Relaxed point defects in ScNi4As2 (P42/mnm)

Each is one defect in a periodic cell, named by the atoms that it adds and removes. Nearby atoms may have rearranged, and its site needn't be the most stable one. Unless it was free, the lattice is the bulk crystal's, which may come from another functional.

One Sc vacancy (As16Ni32Sc7), relaxed in r2SCAN:
55
Lattice="-7.0459 -7.0459 0 7.0459 -7.0459 0 0 7.0459 7.4206" pbc="T T T"
Ni -1.091 -11.19 0
Ni 1.133 -9.976 0
As -1.992 -9.038 0
Ni 2.93 -8.179 0
Ni -4.144 -8.137 0
Sc 0 -7.046 0
Ni 4.144 -5.955 0
Ni -2.93 -5.913 0
As -5.146 -5.146 0
As 1.992 -5.054 0
Ni -1.133 -4.116 0
Ni 1.091 -2.902 0
As -1.9 -1.9 0
As 5.542 -5.542 1.827
Sc -3.523 -3.523 1.83
As 1.504 -1.504 1.827
Ni 0.625 -11.651 1.864
Ni -0.62 -9.471 1.852
As 1.538 -8.584 1.859
Ni -2.425 -7.666 1.852
Ni 4.605 -7.671 1.864
Ni -4.605 -6.42 1.864
Ni 2.425 -6.426 1.852
As -1.538 -5.508 1.859
Ni 0.62 -4.62 1.852
Sc 3.523 -3.523 1.861
Ni -0.625 -2.441 1.864
Sc 0 -7.046 3.735
Ni -2.893 -5.947 3.729
Ni 4.153 -5.947 3.692
As -5.055 -5.055 3.714
As 1.991 -5.055 3.706
Ni -1.099 -4.153 3.729
Ni 5.947 -4.153 3.692
Ni -5.947 -2.893 3.729
Ni 1.099 -2.893 3.692
As -1.991 -1.991 3.714
As 5.055 -1.991 3.706
Ni -4.153 -1.099 3.729
Ni 2.893 -1.099 3.692
Sc 0 0 3.686
As -1.504 -5.542 5.594
Ni 0.625 -4.605 5.556
Sc -3.523 -3.523 5.56
Sc 3.523 -3.523 5.59
Ni -0.62 -2.425 5.568
As -5.542 -1.504 5.594
As 1.538 -1.538 5.562
Ni -2.425 -0.62 5.568
Ni 4.605 -0.625 5.556
Ni -4.605 0.625 5.556
Ni 2.425 0.62 5.568
As -1.538 1.538 5.562
Ni 0.62 2.425 5.568
Ni -0.625 4.605 5.556

One Ni vacancy (As16Ni31Sc8), relaxed in r2SCAN:
55
Lattice="-7.0459 -7.0459 0 7.0459 -7.0459 0 0 7.0459 7.4206" pbc="T T T"
Sc 0.025 -14.054 0
As 1.953 -11.962 0
Ni -1.062 -11.198 0
As -1.947 -9.049 0
As 5.046 -9.035 0
Ni 2.862 -8.178 0
Ni -4.129 -8.147 0
Sc 0.02 -7.057 0
Ni -2.918 -5.951 0
Ni 4.146 -5.958 0
As 1.999 -5.055 0
Ni -1.094 -4.152 0
Ni 1.097 -2.898 0
As 1.527 -8.656 1.817
Ni 4.611 -7.661 1.844
Ni 2.415 -6.453 1.84
Ni -4.63 -6.396 1.822
Ni -0.628 -2.427 1.849
As 1.532 -1.522 1.849
Ni 0.636 -11.628 1.867
Ni -0.631 -9.475 1.884
Ni -2.448 -7.674 1.852
As -1.537 -5.521 1.851
As 5.524 -5.498 1.855
Ni 0.624 -4.627 1.852
Sc -3.518 -3.532 1.862
Sc 3.527 -3.521 1.853
Sc 0.007 -7.066 3.695
Ni -2.895 -5.955 3.715
Ni 4.151 -5.955 3.706
As -5.052 -5.073 3.721
As 1.994 -5.073 3.699
Ni -1.094 -4.138 3.704
Ni 5.952 -4.138 3.716
Ni -5.945 -2.9 3.726
Ni 1.1 -2.9 3.695
As -2.011 -1.976 3.698
As 5.035 -1.976 3.723
Ni -4.174 -1.071 3.708
Ni 2.872 -1.071 3.713
Sc 0.007 -0.021 3.726
Ni -0.631 -2.43 5.537
As -1.522 -5.498 5.566
Ni 0.636 -4.582 5.554
Sc -3.519 -3.521 5.568
Sc 3.528 -3.532 5.558
As 1.527 -1.61 5.604
As -5.514 -1.522 5.572
Ni -2.448 -0.628 5.568
Ni 4.611 -0.615 5.577
Ni -4.63 0.65 5.599
Ni 2.415 0.593 5.581
As -1.537 1.525 5.569
Ni 0.624 2.419 5.569
Ni -0.628 4.619 5.571

One As vacancy (As15Ni32Sc8), relaxed in r2SCAN:
55
Lattice="-7.0459 -7.0459 0 7.0459 -7.0459 0 0 7.0459 7.4206" pbc="T T T"
Ni -1.012 -11.193 0
Ni 1.215 -10.097 0
As -2.002 -9.047 0
Ni 2.932 -8.205 0
Ni -4.147 -8.058 0
Sc -0.008 -7.054 0
Sc -6.685 -6.685 0
Ni 4.161 -5.94 0
Ni -3.051 -5.831 0
As 2.003 -5.043 0
Ni -1.159 -4.113 0
Ni 1.106 -2.885 0
As -1.905 -1.905 0
Ni 0.676 -11.649 1.814
As 1.521 -8.594 1.829
Ni 4.641 -7.64 1.849
Ni -4.604 -6.37 1.814
As -1.548 -5.525 1.829
Sc -3.589 -3.589 1.767
Ni -0.594 -2.405 1.849
Ni -0.63 -9.487 1.861
Ni -2.442 -7.675 1.861
Ni 2.431 -6.425 1.85
As 5.543 -5.482 1.857
Ni 0.621 -4.615 1.85
Sc 3.518 -3.528 1.879
As 1.564 -1.503 1.857
Sc -0.003 -7.049 3.699
Ni -2.886 -5.942 3.713
Ni 4.16 -5.942 3.707
As -5.066 -5.066 3.692
As 1.98 -5.066 3.728
Ni -1.091 -4.14 3.686
Ni 5.955 -4.14 3.735
Ni -5.942 -2.886 3.713
Ni 1.104 -2.886 3.707
As -1.989 -1.989 3.688
As 5.057 -1.989 3.733
Ni -4.14 -1.091 3.686
Ni 2.906 -1.091 3.735
Sc -0.003 -0.003 3.722
Sc -3.528 -3.528 5.542
As -1.503 -5.482 5.564
Ni 0.676 -4.604 5.607
Ni -0.63 -2.442 5.559
As -5.482 -1.503 5.564
As 1.521 -1.548 5.591
Ni -2.442 -0.63 5.559
Ni 4.641 -0.594 5.572
Ni 2.431 0.621 5.57
Ni -4.604 0.676 5.607
As -1.548 1.521 5.591
Ni 0.621 2.431 5.57
Ni -0.594 4.641 5.572
Sc 3.457 -3.589 5.654
